Relaxed structures: Cmcm ZrSi2(010) on Pm-3m Ba3SnO(100)

2 cells of ZrSi2(010) on 1 of Ba3SnO(100), with [10-1] along [010]; the film is strained by +5.0% and +4.4% in the plane and −3.0% along its normal. The learned potential PET-MAD placed the film on the substrate, for up to three pairs of terminations. DFT then relaxed up to 6 Å on each side of the interface, with the rest of the substrate held and the rest of the film rigid, and the same atoms of each slab alone.

The interface (9 Ba, 3 O, 16 Si, 3 Sn and 8 Zr atoms), relaxed in r2SCAN+rVV10:
39
Lattice="5.4378 0 0 0 5.4378 0 0 0 43.2" pbc="T T F"
Ba 2.71 2.722 7.407
Sn 5.427 0.01 7.882
O 2.702 2.726 10.148
Ba 2.711 0.006 10.301
Ba 5.436 2.728 10.301
Sn 0 0 13.005
Ba 2.719 2.719 13.005
Ba 2.719 0 15.724
Ba 0 2.719 15.724
O 2.719 2.719 15.724
Ba 2.72 2.717 18.391
Sn 0.001 5.436 18.382
Ba 0.001 2.715 21.029
Ba 2.719 5.433 21.029
O 2.721 2.713 21.403
Zr 2.722 2.713 23.554
Zr 0.003 5.431 23.867
Si 0.003 2.712 24.228
Si 2.721 5.431 24.228
Si 4.07 1.365 25.843
Si 1.374 4.06 25.843
Zr 1.368 1.359 26.626
Zr 4.076 4.066 26.626
Si 0.003 2.709 28.718
Si 2.722 2.715 28.706
Si 0.003 5.434 28.706
Si 2.722 5.428 28.718
Zr 4.078 1.353 30.805
Zr 1.359 4.072 30.805
Si 1.361 1.353 31.55
Si 4.08 4.072 31.55
Si 2.718 2.709 33.086
Si 5.437 5.428 33.086
Zr 5.435 2.707 33.748
Zr 2.716 5.426 33.748
Si 4.084 1.346 35.849
Si 1.365 4.064 35.849
Si 1.355 1.351 35.858
Si 4.074 4.07 35.858

The strained slab of Cmcm ZrSi2(010) alone (16 Si and 8 Zr atoms), relaxed in r2SCAN+rVV10:
24
Lattice="5.4378 0 0 0 5.4378 0 0 0 25.6" pbc="T T F"
Zr 2.723 2.708 6.803
Zr 0.004 5.427 6.803
Si 0.004 2.708 7.014
Si 2.723 5.427 7
Si 4.082 1.347 8.774
Si 1.364 4.068 8.774
Zr 1.363 1.349 9.575
Zr 4.083 4.066 9.575
Si 2.723 2.71 11.65
Si 0.004 5.429 11.65
Si 0.004 2.704 11.661
Si 2.723 5.423 11.661
Zr 4.079 1.348 13.749
Zr 1.36 4.067 13.749
Si 1.362 1.348 14.494
Si 4.081 4.067 14.494
Si 2.719 2.704 16.029
Si 0 5.423 16.029
Zr 5.436 2.702 16.692
Zr 2.718 5.421 16.692
Si 1.356 1.346 18.802
Si 4.085 1.341 18.793
Si 1.366 4.059 18.793
Si 4.075 4.065 18.802

The interface (9 Ba, 3 O, 16 Si, 3 Sn and 8 Zr atoms), relaxed in r2SCAN+rVV10:
39
Lattice="5.4378 0 0 0 5.4378 0 0 0 43.2" pbc="T T F"
Ba 2.71 2.722 7.123
Sn 5.427 0.01 7.597
O 2.702 2.726 9.863
Ba 2.711 0.006 10.016
Ba 5.436 2.728 10.016
Sn 0 0 12.72
Ba 2.719 2.719 12.72
Ba 2.719 0 15.439
Ba 0 2.719 15.439
O 2.719 2.719 15.439
Sn 0.011 5.433 18.143
Ba 2.731 2.713 18.244
O 2.735 2.715 20.646
Ba 0.027 2.71 21.144
Ba 2.747 5.428 21.144
Si 4.223 1.245 24.001
Si 1.303 1.252 24.024
Si 1.3 4.169 24.003
Si 4.22 4.169 24.023
Zr 2.762 2.709 26.088
Zr 0.043 5.427 26.213
Si 0.044 2.708 26.792
Si 2.762 5.427 26.792
Si 4.123 1.349 28.36
Si 1.404 4.067 28.36
Zr 1.403 1.35 29.112
Zr 4.122 4.069 29.112
Si 0.044 2.705 31.209
Si 2.763 2.712 31.197
Si 0.044 5.431 31.197
Si 2.763 5.424 31.209
Zr 4.12 1.349 33.282
Zr 1.401 4.068 33.282
Si 1.401 1.352 34.108
Si 4.12 4.071 34.108
Si 2.764 2.712 35.787
Si 0.045 5.431 35.787
Zr 0.043 2.71 36.061
Zr 2.762 5.429 36.061

The strained slab of Cmcm ZrSi2(010) alone (16 Si and 8 Zr atoms), relaxed in r2SCAN+rVV10:
24
Lattice="5.4378 0 0 0 5.4378 0 0 0 25.6" pbc="T T F"
Si 4.302 1.175 6.742
Si 1.241 4.237 6.741
Si 1.239 1.173 6.76
Si 4.305 4.239 6.76
Zr 2.772 2.706 8.654
Zr 0.053 5.425 9.046
Si 0.053 2.706 9.485
Si 2.772 5.425 9.485
Si 4.132 1.346 11.098
Si 1.413 4.065 11.098
Zr 1.413 1.348 11.849
Zr 4.132 4.067 11.849
Si 0.054 2.703 13.946
Si 2.773 2.709 13.935
Si 0.054 5.428 13.935
Si 2.772 5.422 13.946
Zr 4.129 1.347 16.02
Zr 1.41 4.066 16.02
Si 1.41 1.35 16.846
Si 4.129 4.069 16.846
Si 2.773 2.71 18.524
Si 0.054 5.429 18.524
Zr 0.053 2.708 18.799
Zr 2.772 5.427 18.799

The interface (9 Ba, 3 O, 16 Si, 3 Sn and 8 Zr atoms), relaxed in r2SCAN+rVV10:
39
Lattice="5.4378 0 0 0 5.4378 0 0 0 43.2" pbc="T T F"
Ba 5.429 2.716 7.591
Ba 2.715 5.43 7.585
O 2.716 2.717 7.764
Sn 5.433 5.436 10.13
Ba 2.713 2.712 10.319
Ba 2.719 0 13.046
Ba 0 2.719 13.046
O 2.719 2.719 13.046
Sn 0 0 15.765
Ba 2.719 2.719 15.765
O 2.714 2.734 18.41
Ba 5.431 2.725 18.421
Ba 2.708 5.436 18.519
Sn 5.43 0.065 21.063
Ba 2.718 2.677 21.288
Si 1.463 5.303 23.391
Si 3.949 5.303 23.382
Si 1.126 2.97 23.839
Si 4.268 2.971 23.872
Zr 2.692 1.656 25.612
Zr 5.424 4.55 25.779
Si 5.405 1.792 26.367
Si 2.692 4.423 26.416
Si 4.04 0.367 27.96
Si 1.321 3.086 27.96
Zr 1.321 0.368 28.712
Zr 4.039 3.087 28.712
Si 2.68 1.73 30.797
Si 5.399 1.724 30.809
Si 2.68 4.442 30.809
Si 5.399 4.449 30.797
Zr 4.037 0.367 32.883
Zr 1.318 3.086 32.883
Si 1.318 0.37 33.708
Si 4.037 3.089 33.708
Si 2.681 1.73 35.387
Si 5.4 4.449 35.387
Zr 5.398 1.728 35.661
Zr 2.679 4.447 35.661
